Relaxed structures from a DFT study of these cases:
- tricarbonyl(trimethylenemethane)ruthenium adsorbed on a full inhibitor layer of aniline (bound by aniline → aniline*; 1.8 per nm²) on bare Pt(111)
- the reaction [C6H7N]* + Ru(tmm)(CO)3 → [C6H7N]Ru(tmm)(CO)2* + CO (Ru(tmm)(CO)3 = tricarbonyl(trimethylenemethane)ruthenium) at a full inhibitor layer of aniline (bound by aniline → aniline*; 1.8 per nm²) on bare Pt(111)
- the reaction Ru(tmm)(CO)3 → Ru(tmm)(CO)2* + CO* (Ru(tmm)(CO)3 = tricarbonyl(trimethylenemethane)ruthenium) at a full inhibitor layer of aniline (bound by aniline → aniline*; 1.8 per nm²) on bare Pt(111)
- the reaction Ru(tmm)(CO)3 → C7H5O3Ru* + H* (by C-H scission; Ru(tmm)(CO)3 = tricarbonyl(trimethylenemethane)ruthenium) at a full inhibitor layer of aniline (bound by aniline → aniline*; 1.8 per nm²) on bare Pt(111)
- tricarbonyl(trimethylenemethane)ruthenium adsorbed on a full inhibitor layer of aniline (bound by aniline → aniline*; 1.8 per nm²), less one molecule per cell, on bare Pt(111)
- the reaction Ru(tmm)(CO)3 → Ru(tmm)(CO)2* + CO* (Ru(tmm)(CO)3 = tricarbonyl(trimethylenemethane)ruthenium) at a full inhibitor layer of aniline (bound by aniline → aniline*; 1.8 per nm²), less one molecule per cell, on bare Pt(111)

They can include metastable forms and reference structures, such as a clean host or a free molecule. Learned potentials proposed many of the starting structures, and made any amorphous part.

A slab (C25H27N3O3Pt100Ru), relaxed in r2SCAN+rVV10 with the first 50 atoms held:
159
Lattice="13.878 0 0 -6.939 12.0187 0 0 0 27.5" pbc="T T F"
Pt 0 1.602 6
Pt 2.776 1.602 6
Pt 5.551 1.602 6
Pt 8.327 1.602 6
Pt 11.102 1.602 6
Pt -1.388 4.006 6
Pt 1.388 4.006 6
Pt 4.163 4.006 6
Pt 6.939 4.006 6
Pt 9.715 4.006 6
Pt -2.776 6.41 6
Pt 0 6.41 6
Pt 2.776 6.41 6
Pt 5.551 6.41 6
Pt 8.327 6.41 6
Pt -4.163 8.814 6
Pt -1.388 8.814 6
Pt 1.388 8.814 6
Pt 4.163 8.814 6
Pt 6.939 8.814 6
Pt -5.551 11.217 6
Pt -2.776 11.217 6
Pt 0 11.217 6
Pt 2.776 11.217 6
Pt 5.551 11.217 6
Pt 1.388 0.801 8.266
Pt 4.163 0.801 8.266
Pt 6.939 0.801 8.266
Pt 9.715 0.801 8.266
Pt 12.49 0.801 8.266
Pt 0 3.205 8.266
Pt 2.776 3.205 8.266
Pt 5.551 3.205 8.266
Pt 8.327 3.205 8.266
Pt 11.102 3.205 8.266
Pt -1.388 5.609 8.266
Pt 1.388 5.609 8.266
Pt 4.163 5.609 8.266
Pt 6.939 5.609 8.266
Pt 9.715 5.609 8.266
Pt -2.776 8.012 8.266
Pt 0 8.012 8.266
Pt 2.776 8.012 8.266
Pt 5.551 8.012 8.266
Pt 8.327 8.012 8.266
Pt -4.163 10.416 8.266
Pt -1.388 10.416 8.266
Pt 1.388 10.416 8.266
Pt 4.163 10.416 8.266
Pt 6.939 10.416 8.266
Pt 2.809 0.008 10.546
Pt 8.391 0.003 10.524
Pt -1.377 2.383 10.529
Pt 4.173 2.365 10.547
Pt 6.965 2.352 10.518
Pt 5.524 4.745 10.526
Pt -2.782 4.832 10.536
Pt 0.023 4.792 10.466
Pt 8.339 4.803 10.533
Pt -4.159 7.206 10.545
Pt -1.397 7.214 10.508
Pt 1.426 7.197 10.495
Pt 4.171 7.2 10.492
Pt 6.95 7.152 10.483
Pt -5.507 9.585 10.499
Pt 0.019 9.62 10.48
Pt 5.576 9.643 10.498
Pt 2.805 9.652 10.525
Pt 11.131 0.012 10.604
Pt 13.874 0.001 10.565
Pt 1.372 2.344 10.569
Pt 9.744 2.444 10.565
Pt 2.805 4.779 10.564
Pt -2.777 9.645 10.593
Pt -1.355 12.008 10.562
Pt 6.926 3.947 12.723
Pt -1.363 4.047 12.719
Pt 6.946 8.697 12.678
Pt 1.441 8.771 12.749
Pt -5.51 11.13 12.707
Pt 1.357 4.022 12.765
Pt 5.503 6.327 12.766
Pt 0.053 6.406 12.758
Pt 4.179 8.732 12.759
Pt -1.282 8.835 12.773
Pt 0.121 11.143 12.829
Pt 5.649 1.53 12.882
Pt 2.657 1.572 12.892
Pt 8.406 1.608 12.888
Pt 11.088 1.685 12.869
Pt 8.231 6.347 12.871
Pt 2.785 6.363 12.861
Pt -2.662 6.455 12.865
Pt -4.11 8.754 12.933
Pt 5.645 11.025 12.938
Pt -0.074 1.636 13.048
Pt 4.14 3.89 12.965
Pt 9.722 4.049 12.964
Pt -2.747 11.194 12.958
Pt 2.902 11.18 12.991
C 8.406 0.004 14.168
C 5.433 0.813 14.944
C 2.93 2.118 14.946
C 5.396 2.231 14.937
C 4.138 2.979 14.895
C 9.617 4.864 14.942
C 8.419 5.718 14.932
C -2.923 7.024 14.924
C 8.48 7.14 14.915
C -4.131 7.879 14.878
C 6.105 10.794 14.861
C -2.696 11.977 14.943
C -0.442 2.022 14.954
Ru 12.092 0.52 15.066
C -3.01 5.608 15.131
N 2.966 6.503 15.05
H 3.833 7.037 15.093
C 3.006 0.702 15.18
H 7.487 5.253 15.237
H 7.595 7.698 15.202
H 6.346 0.346 15.274
H 2.04 2.605 15.324
H 6.29 2.759 15.253
H 3.152 5.54 15.309
H -2.016 7.499 15.291
H 2.456 9.094 15.299
O 8.277 0.035 15.368
H -1.939 3.944 15.478
H -4.096 8.746 15.54
O 6.642 9.959 15.507
H 4.114 3.818 15.598
H 9.538 3.982 15.578
H -1.055 5.374 15.586
H -4.997 11.064 15.621
H -2.596 11.088 15.567
O -0.001 2.832 15.711
N -1.966 4.938 15.66
N 1.996 0.042 15.784
H 1.086 0.48 15.817
C 1.926 7.08 15.836
C 1.773 8.465 15.865
H 9.856 1.721 16.258
H 2.913 11.285 16.255
C 10.901 1.703 16.542
H 1.185 5.178 16.514
C 3.954 11.31 16.53
C 1.064 6.257 16.553
C 0.747 9.024 16.615
H 0.628 10.101 16.617
H 4.443 10.371 16.76
H 11.353 2.632 16.866
C 11.446 0.488 17.056
C 12.862 0.463 17.186
C 0.056 6.83 17.323
C -0.11 8.211 17.348
H 6.405 11.542 17.427
H -0.495 1.37 17.463
H -0.606 6.19 17.893
H -0.903 8.65 17.942

A slab (C18H21N3Pt100), relaxed in r2SCAN+rVV10 with the first 50 atoms held:
142
Lattice="13.878 0 0 -6.939 12.0187 0 0 0 22.5" pbc="T T F"
Pt 0 1.602 6
Pt 2.776 1.602 6
Pt 5.551 1.602 6
Pt 8.327 1.602 6
Pt 11.102 1.602 6
Pt -1.388 4.006 6
Pt 1.388 4.006 6
Pt 4.163 4.006 6
Pt 6.939 4.006 6
Pt 9.715 4.006 6
Pt -2.776 6.41 6
Pt 0 6.41 6
Pt 2.776 6.41 6
Pt 5.551 6.41 6
Pt 8.327 6.41 6
Pt -4.163 8.814 6
Pt -1.388 8.814 6
Pt 1.388 8.814 6
Pt 4.163 8.814 6
Pt 6.939 8.814 6
Pt -5.551 11.217 6
Pt -2.776 11.217 6
Pt 0 11.217 6
Pt 2.776 11.217 6
Pt 5.551 11.217 6
Pt 1.388 0.801 8.266
Pt 4.163 0.801 8.266
Pt 6.939 0.801 8.266
Pt 9.715 0.801 8.266
Pt 12.49 0.801 8.266
Pt 0 3.205 8.266
Pt 2.776 3.205 8.266
Pt 5.551 3.205 8.266
Pt 8.327 3.205 8.266
Pt 11.102 3.205 8.266
Pt -1.388 5.609 8.266
Pt 1.388 5.609 8.266
Pt 4.163 5.609 8.266
Pt 6.939 5.609 8.266
Pt 9.715 5.609 8.266
Pt -2.776 8.012 8.266
Pt 0 8.012 8.266
Pt 2.776 8.012 8.266
Pt 5.551 8.012 8.266
Pt 8.327 8.012 8.266
Pt -4.163 10.416 8.266
Pt -1.388 10.416 8.266
Pt 1.388 10.416 8.266
Pt 4.163 10.416 8.266
Pt 6.939 10.416 8.266
Pt 8.351 0.005 10.493
Pt 11.106 0.019 10.499
Pt -1.387 2.402 10.48
Pt 1.414 2.378 10.53
Pt 6.937 2.367 10.515
Pt 9.726 2.475 10.549
Pt 0.018 4.793 10.483
Pt 5.524 4.775 10.533
Pt 8.338 4.829 10.536
Pt -1.404 7.21 10.521
Pt 1.408 7.193 10.512
Pt 4.158 7.204 10.507
Pt 6.957 7.182 10.522
Pt -5.518 9.584 10.537
Pt -0.004 9.601 10.473
Pt 2.782 9.624 10.498
Pt 5.564 9.605 10.477
Pt 6.943 12.001 10.493
Pt 2.788 0.006 10.565
Pt 4.176 2.377 10.556
Pt -2.776 4.843 10.553
Pt 2.803 4.795 10.587
Pt -4.158 7.22 10.556
Pt -2.794 9.647 10.601
Pt -1.388 12.012 10.553
Pt -1.352 3.954 12.75
Pt 6.944 3.967 12.71
Pt -0.065 1.567 12.793
Pt 8.426 1.572 12.788
Pt 11.12 1.583 12.81
Pt 1.335 4.001 12.793
Pt 0.047 6.4 12.776
Pt 5.492 6.393 12.77
Pt -1.311 8.837 12.781
Pt 1.419 8.815 12.773
Pt 4.166 8.829 12.775
Pt 6.87 8.828 12.768
Pt -5.614 11.152 12.756
Pt 0.103 11.155 12.761
Pt 2.819 11.211 12.806
Pt 5.534 11.203 12.795
Pt 5.69 1.524 12.892
Pt 2.655 1.578 12.887
Pt -2.664 6.415 12.871
Pt 2.775 6.385 12.868
Pt 8.206 6.398 12.89
Pt 4.153 3.903 12.959
Pt 9.737 4.004 12.952
Pt -4.143 8.762 12.967
Pt -2.776 11.194 12.955
C 5.446 0.807 14.931
C 2.933 2.153 14.938
C 5.412 2.23 14.929
C 4.155 2.994 14.89
C 9.637 4.827 14.922
C 8.437 5.681 14.922
C -2.908 6.988 14.925
C 8.495 7.105 14.934
C -4.116 7.847 14.896
C -2.707 11.991 14.928
C 2.986 0.732 15.112
C -2.987 5.567 15.105
N 2.963 6.565 15.054
H 3.88 7.009 15.086
H 6.366 0.318 15.233
H 6.304 2.76 15.247
H 7.508 5.21 15.228
H 7.611 7.651 15.248
H 2.782 9.211 15.24
H 2.034 2.64 15.308
H -1.999 7.463 15.285
H -1.901 3.901 15.392
H 3.039 5.6 15.353
H -5.084 11.113 15.385
H 1.024 0.533 15.524
H -1.031 5.332 15.492
H 4.146 3.836 15.588
H 9.56 3.943 15.557
N -1.931 4.888 15.637
H -4.069 8.703 15.573
H -2.64 11.109 15.567
N 1.919 0.073 15.653
C 1.97 7.288 15.772
C 1.982 8.681 15.75
C 0.967 6.601 16.447
C 0.971 9.381 16.399
H 0.983 10.465 16.366
H 0.983 5.514 16.466
C -0.03 7.311 17.106
C -0.038 8.702 17.072
H -0.803 6.772 17.641
H -0.823 9.252 17.579

A slab (C25H27N3O3Pt100Ru), relaxed in r2SCAN+rVV10 with the first 50 atoms held:
159
Lattice="13.878 0 0 -6.939 12.0187 0 0 0 27.5" pbc="T T F"
Pt 0 1.602 6
Pt 2.776 1.602 6
Pt 5.551 1.602 6
Pt 8.327 1.602 6
Pt 11.102 1.602 6
Pt -1.388 4.006 6
Pt 1.388 4.006 6
Pt 4.163 4.006 6
Pt 6.939 4.006 6
Pt 9.715 4.006 6
Pt -2.776 6.41 6
Pt 0 6.41 6
Pt 2.776 6.41 6
Pt 5.551 6.41 6
Pt 8.327 6.41 6
Pt -4.163 8.814 6
Pt -1.388 8.814 6
Pt 1.388 8.814 6
Pt 4.163 8.814 6
Pt 6.939 8.814 6
Pt -5.551 11.217 6
Pt -2.776 11.217 6
Pt 0 11.217 6
Pt 2.776 11.217 6
Pt 5.551 11.217 6
Pt 1.388 0.801 8.266
Pt 4.163 0.801 8.266
Pt 6.939 0.801 8.266
Pt 9.715 0.801 8.266
Pt 12.49 0.801 8.266
Pt 0 3.205 8.266
Pt 2.776 3.205 8.266
Pt 5.551 3.205 8.266
Pt 8.327 3.205 8.266
Pt 11.102 3.205 8.266
Pt -1.388 5.609 8.266
Pt 1.388 5.609 8.266
Pt 4.163 5.609 8.266
Pt 6.939 5.609 8.266
Pt 9.715 5.609 8.266
Pt -2.776 8.012 8.266
Pt 0 8.012 8.266
Pt 2.776 8.012 8.266
Pt 5.551 8.012 8.266
Pt 8.327 8.012 8.266
Pt -4.163 10.416 8.266
Pt -1.388 10.416 8.266
Pt 1.388 10.416 8.266
Pt 4.163 10.416 8.266
Pt 6.939 10.416 8.266
Pt 0.008 9.586 10.441
Pt 2.789 0.012 10.546
Pt 5.559 0.004 10.525
Pt 8.384 0.022 10.519
Pt 12.497 2.388 10.514
Pt 5.542 4.742 10.532
Pt 0.015 4.781 10.471
Pt -1.405 7.188 10.499
Pt 1.423 7.177 10.496
Pt 4.171 7.206 10.487
Pt 6.945 7.167 10.493
Pt 9.71 7.205 10.541
Pt -5.52 9.594 10.507
Pt 2.791 9.651 10.52
Pt 5.562 9.654 10.503
Pt 11.124 0.011 10.589
Pt 13.863 0.006 10.557
Pt 6.984 2.349 10.565
Pt 1.382 2.358 10.55
Pt 4.181 2.374 10.554
Pt 9.729 2.453 10.603
Pt 2.82 4.785 10.582
Pt 8.331 4.804 10.551
Pt 11.076 4.823 10.558
Pt -2.784 9.644 10.575
Pt -1.378 4.029 12.743
Pt 1.409 8.756 12.745
Pt 6.898 8.754 12.694
Pt 0.027 11.085 12.673
Pt -5.564 11.154 12.72
Pt 11.116 1.632 12.818
Pt 1.353 4.012 12.773
Pt 6.9 3.968 12.76
Pt 5.487 6.344 12.758
Pt 0.048 6.385 12.764
Pt 4.15 8.74 12.755
Pt -1.311 8.799 12.755
Pt 5.675 1.494 12.895
Pt 2.666 1.57 12.875
Pt 2.774 6.34 12.877
Pt 8.215 6.402 12.875
Pt -2.663 6.456 12.873
Pt -4.123 8.775 12.9
Pt 2.799 11.113 12.918
Pt -2.772 11.184 12.937
Pt 8.429 1.46 13.027
Pt -0.056 1.642 13.02
Pt 4.138 3.87 12.989
Pt 9.747 4.102 13.046
Pt 5.584 11.082 13
H 8.254 3.128 13.673
C 9.005 0.14 14.493
C 5.482 0.763 14.929
C 2.953 2.047 14.945
C -0.459 2.103 14.925
C 5.422 2.184 14.944
C 4.154 2.918 14.906
C 8.402 5.87 14.944
C -2.891 7.082 14.917
C 8.507 7.285 14.916
C -4.08 7.972 14.863
C 6.002 10.835 14.935
H 1.189 11.615 14.873
C -2.648 11.918 14.937
C 9.582 4.99 15.005
N 3.029 6.601 15.048
H 3.675 7.391 15.013
H 6.408 0.299 15.24
C 3.051 0.633 15.187
C -3.028 5.685 15.214
H 7.641 7.877 15.189
Ru 12.069 0.61 15.305
H 2.06 2.521 15.332
H 6.305 2.725 15.264
H 7.46 5.435 15.264
H 3.55 5.765 15.294
H -1.971 7.546 15.268
H 1.729 8.891 15.33
H 9.88 2.505 15.505
H -4.009 8.85 15.508
O 6.486 9.935 15.535
O 0.03 2.963 15.594
H 4.115 3.754 15.613
H -4.957 10.99 15.616
H -2.542 11.022 15.552
C 9.887 0.391 15.651
H -2.049 3.992 15.735
H 9.444 4.165 15.697
H 1.122 0.412 15.775
N -2.032 5.002 15.796
H -1.101 5.396 15.79
N -4.907 11.99 15.765
C 1.931 6.836 15.922
H 3.405 10.32 15.858
C 1.358 8.104 15.98
C 10.255 1.69 16.102
C 3.54 11.303 16.293
H 1.869 4.809 16.637
C 1.438 5.802 16.711
C 0.301 8.338 16.847
H -0.145 9.326 16.882
C 12.767 0.689 17.016
H 10.389 1.872 17.163
H 3.755 11.333 17.354
C 0.389 6.051 17.588
C -0.184 7.317 17.659
O 13.22 0.786 18.07
H 0.012 5.245 18.206
H -1.009 7.503 18.335

A slab (C25H27N3O3Pt100Ru), relaxed in r2SCAN+rVV10 with the first 50 atoms held:
159
Lattice="13.878 0 0 -6.939 12.0187 0 0 0 27.5" pbc="T T F"
Pt 0 1.602 6
Pt 2.776 1.602 6
Pt 5.551 1.602 6
Pt 8.327 1.602 6
Pt 11.102 1.602 6
Pt -1.388 4.006 6
Pt 1.388 4.006 6
Pt 4.163 4.006 6
Pt 6.939 4.006 6
Pt 9.715 4.006 6
Pt -2.776 6.41 6
Pt 0 6.41 6
Pt 2.776 6.41 6
Pt 5.551 6.41 6
Pt 8.327 6.41 6
Pt -4.163 8.814 6
Pt -1.388 8.814 6
Pt 1.388 8.814 6
Pt 4.163 8.814 6
Pt 6.939 8.814 6
Pt -5.551 11.217 6
Pt -2.776 11.217 6
Pt 0 11.217 6
Pt 2.776 11.217 6
Pt 5.551 11.217 6
Pt 1.388 0.801 8.266
Pt 4.163 0.801 8.266
Pt 6.939 0.801 8.266
Pt 9.715 0.801 8.266
Pt 12.49 0.801 8.266
Pt 0 3.205 8.266
Pt 2.776 3.205 8.266
Pt 5.551 3.205 8.266
Pt 8.327 3.205 8.266
Pt 11.102 3.205 8.266
Pt -1.388 5.609 8.266
Pt 1.388 5.609 8.266
Pt 4.163 5.609 8.266
Pt 6.939 5.609 8.266
Pt 9.715 5.609 8.266
Pt -2.776 8.012 8.266
Pt 0 8.012 8.266
Pt 2.776 8.012 8.266
Pt 5.551 8.012 8.266
Pt 8.327 8.012 8.266
Pt -4.163 10.416 8.266
Pt -1.388 10.416 8.266
Pt 1.388 10.416 8.266
Pt 4.163 10.416 8.266
Pt 6.939 10.416 8.266
Pt 0.009 9.586 10.442
Pt 2.789 0.011 10.546
Pt 5.559 0.005 10.524
Pt 8.385 0.024 10.518
Pt 1.382 2.358 10.55
Pt 12.496 2.389 10.512
Pt 5.542 4.744 10.532
Pt 0.015 4.782 10.47
Pt -1.405 7.19 10.499
Pt 1.424 7.177 10.497
Pt 4.17 7.206 10.49
Pt 6.944 7.169 10.493
Pt 9.71 7.206 10.542
Pt -5.521 9.594 10.507
Pt 2.792 9.652 10.52
Pt 5.561 9.655 10.505
Pt 11.125 0.012 10.589
Pt 13.863 0.006 10.557
Pt 4.183 2.374 10.553
Pt 6.985 2.351 10.565
Pt 9.729 2.454 10.603
Pt 2.821 4.782 10.577
Pt 8.331 4.807 10.552
Pt 11.076 4.825 10.558
Pt -2.785 9.645 10.575
Pt -1.376 4.031 12.739
Pt 1.408 8.762 12.744
Pt 6.897 8.755 12.696
Pt 0.027 11.089 12.672
Pt -5.564 11.156 12.72
Pt 11.118 1.634 12.817
Pt 1.355 4.014 12.768
Pt 6.901 3.971 12.76
Pt 5.487 6.346 12.76
Pt 0.047 6.388 12.763
Pt 4.149 8.743 12.76
Pt -1.312 8.801 12.755
Pt 5.676 1.497 12.894
Pt 2.668 1.573 12.874
Pt 2.772 6.347 12.872
Pt 8.217 6.404 12.877
Pt -2.662 6.458 12.875
Pt -4.124 8.777 12.901
Pt 2.8 11.118 12.916
Pt -2.773 11.186 12.936
Pt 8.43 1.463 13.028
Pt -0.053 1.643 13.017
Pt 4.14 3.873 12.986
Pt 9.748 4.102 13.045
Pt 5.585 11.084 13.005
H 8.256 3.133 13.673
C 9.006 0.142 14.492
C 5.483 0.765 14.929
C 2.956 2.05 14.944
C -0.457 2.109 14.92
C 5.424 2.186 14.941
C 4.157 2.921 14.905
C 8.408 5.868 14.946
C -2.888 7.089 14.918
C 8.509 7.283 14.918
C -4.08 7.974 14.864
C 5.999 10.837 14.94
H 1.19 11.618 14.872
C -2.647 11.92 14.936
C 9.59 4.992 15.003
H 3.687 7.331 15.031
N 3.014 6.564 15.051
H 6.41 0.301 15.24
C 3.052 0.637 15.186
C -3.02 5.69 15.208
H 7.641 7.873 15.191
Ru 12.073 0.618 15.303
H 2.063 2.526 15.33
H 6.307 2.726 15.263
H 7.468 5.429 15.265
H 3.505 5.708 15.287
H -1.97 7.554 15.268
H 1.759 8.879 15.323
H 9.891 2.507 15.504
H -4.011 8.852 15.511
O 6.481 9.939 15.545
H -2.541 11.024 15.549
C 9.89 0.392 15.649
O 0.038 2.97 15.585
H 4.12 3.754 15.615
H -4.958 10.995 15.614
H -2.037 3.997 15.723
H 9.457 4.166 15.696
H 1.124 0.418 15.776
N -2.021 5.007 15.788
H -1.09 5.401 15.776
N -4.906 11.994 15.765
C 1.922 6.824 15.927
H 3.414 10.321 15.859
C 1.376 8.104 15.983
C 10.262 1.691 16.102
C 3.545 11.305 16.292
H 1.82 4.802 16.654
C 1.412 5.805 16.725
C 0.331 8.366 16.857
H -0.091 9.364 16.894
C 12.771 0.704 17.013
H 10.389 1.871 17.164
H 3.764 11.34 17.352
C 0.375 6.08 17.608
C -0.169 7.359 17.678
O 13.222 0.808 18.068
H -0.016 5.286 18.231
H -0.982 7.567 18.363

A slab (C18H21N3Pt100), relaxed in r2SCAN+rVV10 with the first 50 atoms held:
142
Lattice="13.878 0 0 -6.939 12.0187 0 0 0 22.5" pbc="T T F"
Pt 0 1.602 6
Pt 2.776 1.602 6
Pt 5.551 1.602 6
Pt 8.327 1.602 6
Pt 11.102 1.602 6
Pt -1.388 4.006 6
Pt 1.388 4.006 6
Pt 4.163 4.006 6
Pt 6.939 4.006 6
Pt 9.715 4.006 6
Pt -2.776 6.41 6
Pt 0 6.41 6
Pt 2.776 6.41 6
Pt 5.551 6.41 6
Pt 8.327 6.41 6
Pt -4.163 8.814 6
Pt -1.388 8.814 6
Pt 1.388 8.814 6
Pt 4.163 8.814 6
Pt 6.939 8.814 6
Pt -5.551 11.217 6
Pt -2.776 11.217 6
Pt 0 11.217 6
Pt 2.776 11.217 6
Pt 5.551 11.217 6
Pt 1.388 0.801 8.266
Pt 4.163 0.801 8.266
Pt 6.939 0.801 8.266
Pt 9.715 0.801 8.266
Pt 12.49 0.801 8.266
Pt 0 3.205 8.266
Pt 2.776 3.205 8.266
Pt 5.551 3.205 8.266
Pt 8.327 3.205 8.266
Pt 11.102 3.205 8.266
Pt -1.388 5.609 8.266
Pt 1.388 5.609 8.266
Pt 4.163 5.609 8.266
Pt 6.939 5.609 8.266
Pt 9.715 5.609 8.266
Pt -2.776 8.012 8.266
Pt 0 8.012 8.266
Pt 2.776 8.012 8.266
Pt 5.551 8.012 8.266
Pt 8.327 8.012 8.266
Pt -4.163 10.416 8.266
Pt -1.388 10.416 8.266
Pt 1.388 10.416 8.266
Pt 4.163 10.416 8.266
Pt 6.939 10.416 8.266
Pt 11.079 0.011 10.535
Pt -1.375 2.399 10.467
Pt 1.432 2.36 10.524
Pt 6.942 2.372 10.508
Pt 9.734 2.479 10.529
Pt 0.029 4.786 10.464
Pt 2.805 4.76 10.502
Pt 5.52 4.789 10.518
Pt 8.34 4.836 10.537
Pt -1.406 7.209 10.518
Pt 1.389 7.221 10.491
Pt 4.159 7.244 10.521
Pt 6.956 7.186 10.533
Pt -5.521 9.591 10.527
Pt 0.006 9.616 10.508
Pt 5.536 9.603 10.51
Pt -6.928 12.001 10.472
Pt 2.826 0.007 10.566
Pt 4.207 2.351 10.559
Pt -2.771 4.846 10.556
Pt -4.158 7.224 10.557
Pt 2.768 9.633 10.561
Pt -2.793 9.666 10.59
Pt -1.32 11.996 10.629
Pt 1.42 12.012 10.571
Pt -1.323 3.974 12.747
Pt 6.925 3.992 12.704
Pt 2.773 6.316 12.722
Pt -1.377 8.81 12.74
Pt -5.573 11.163 12.747
Pt -0.03 1.595 12.79
Pt 8.421 1.69 12.761
Pt 11.164 1.694 12.8
Pt 1.365 3.986 12.778
Pt 0.041 6.321 12.775
Pt 5.465 6.396 12.782
Pt 1.362 8.677 12.819
Pt 6.881 8.842 12.763
Pt 5.621 11.252 12.755
Pt 5.705 1.514 12.929
Pt 2.682 1.568 12.889
Pt 4.143 3.929 12.911
Pt -2.67 6.413 12.888
Pt 8.185 6.417 12.903
Pt 4.141 8.835 12.907
Pt 2.89 11.356 12.925
Pt 9.743 4.065 12.957
Pt -4.148 8.771 12.957
Pt 0.136 11.081 12.97
Pt -2.755 11.212 13.018
C 2.888 2.235 14.928
C 5.353 2.37 14.941
C 4.087 3.1 14.87
C 9.645 4.858 14.934
C 8.44 5.706 14.938
C -2.915 7.022 14.938
C 8.49 7.129 14.941
C -4.124 7.878 14.897
C 1.136 9.062 14.912
C 3.642 9.3 14.936
C 0.906 10.528 14.897
C 3.429 10.759 14.946
C 4.225 0.077 14.969
C 5.419 0.95 14.976
C 2.129 11.338 14.967
C 2.961 0.817 15.111
C -2.98 5.603 15.113
C 2.437 8.511 15.148
H 7.515 5.23 15.247
H 8.968 0.348 15.3
H 1.97 2.712 15.264
H 6.231 2.925 15.251
H -2.011 7.504 15.3
H 7.606 7.672 15.259
H 0.307 8.466 15.287
H 4.269 11.368 15.264
H 6.335 0.52 15.352
H -1.889 3.945 15.405
H 3.446 6.802 15.432
H -5.095 11.19 15.365
H 0.999 0.594 15.488
H 4.034 3.987 15.504
H -1.021 5.36 15.477
H 1.779 6.641 15.479
H 4.503 8.965 15.513
H 9.574 3.973 15.568
N 2.565 7.257 15.649
H -4.083 8.739 15.566
H 0.108 10.833 15.575
H -2.643 11.238 15.641
N 1.894 0.145 15.655
N -1.921 4.929 15.66
